Relaxed structures from a DFT study of a free-standing 0.83 nm thick (010) film of NiSi (Pnma); 5 atomic layers

They can include metastable forms, forms that only their symmetry keeps from distorting, and reference structures, such as a clean host or a free molecule. Many lattices were held, and may come from another functional.

A film (10 Ni and 10 Si atoms), relaxed in PBEsol:
20
Lattice="5.1166 0 0 0 5.5713 0 0 0 21.7" pbc="T T F"
Si 3.458 3.171 7.601
Si 0.9 5.186 7.601
Ni 2.629 1.054 7.669
Ni 0.07 1.732 7.669
Si 4.184 0.459 9.194
Si 1.626 2.327 9.194
Ni 5.073 3.846 9.195
Ni 2.515 4.511 9.195
Ni 2.604 1.044 10.85
Ni 0.045 1.742 10.85
Si 3.48 3.249 10.85
Si 0.921 5.108 10.85
Si 4.184 0.459 12.506
Si 1.626 2.327 12.506
Ni 5.073 3.846 12.506
Ni 2.515 4.511 12.506
Ni 2.629 1.054 14.031
Ni 0.07 1.732 14.031
Si 3.458 3.171 14.099
Si 0.9 5.186 14.099

A film (10 Ni and 10 Si atoms), relaxed in r2SCAN:
20
Lattice="5.1166 0 0 0 5.5713 0 0 0 21.7" pbc="T T F"
Si 3.455 3.162 7.583
Si 0.896 5.195 7.583
Ni 2.627 1.053 7.655
Ni 0.069 1.733 7.655
Si 4.189 0.455 9.179
Si 1.63 2.331 9.179
Ni 5.078 3.855 9.186
Ni 2.52 4.502 9.186
Ni 2.6 1.052 10.85
Ni 0.042 1.734 10.85
Si 3.476 3.242 10.85
Si 0.917 5.115 10.85
Si 4.189 0.455 12.521
Si 1.63 2.331 12.521
Ni 5.078 3.855 12.514
Ni 2.52 4.502 12.514
Ni 2.627 1.053 14.045
Ni 0.069 1.733 14.045
Si 3.455 3.162 14.117
Si 0.896 5.195 14.117
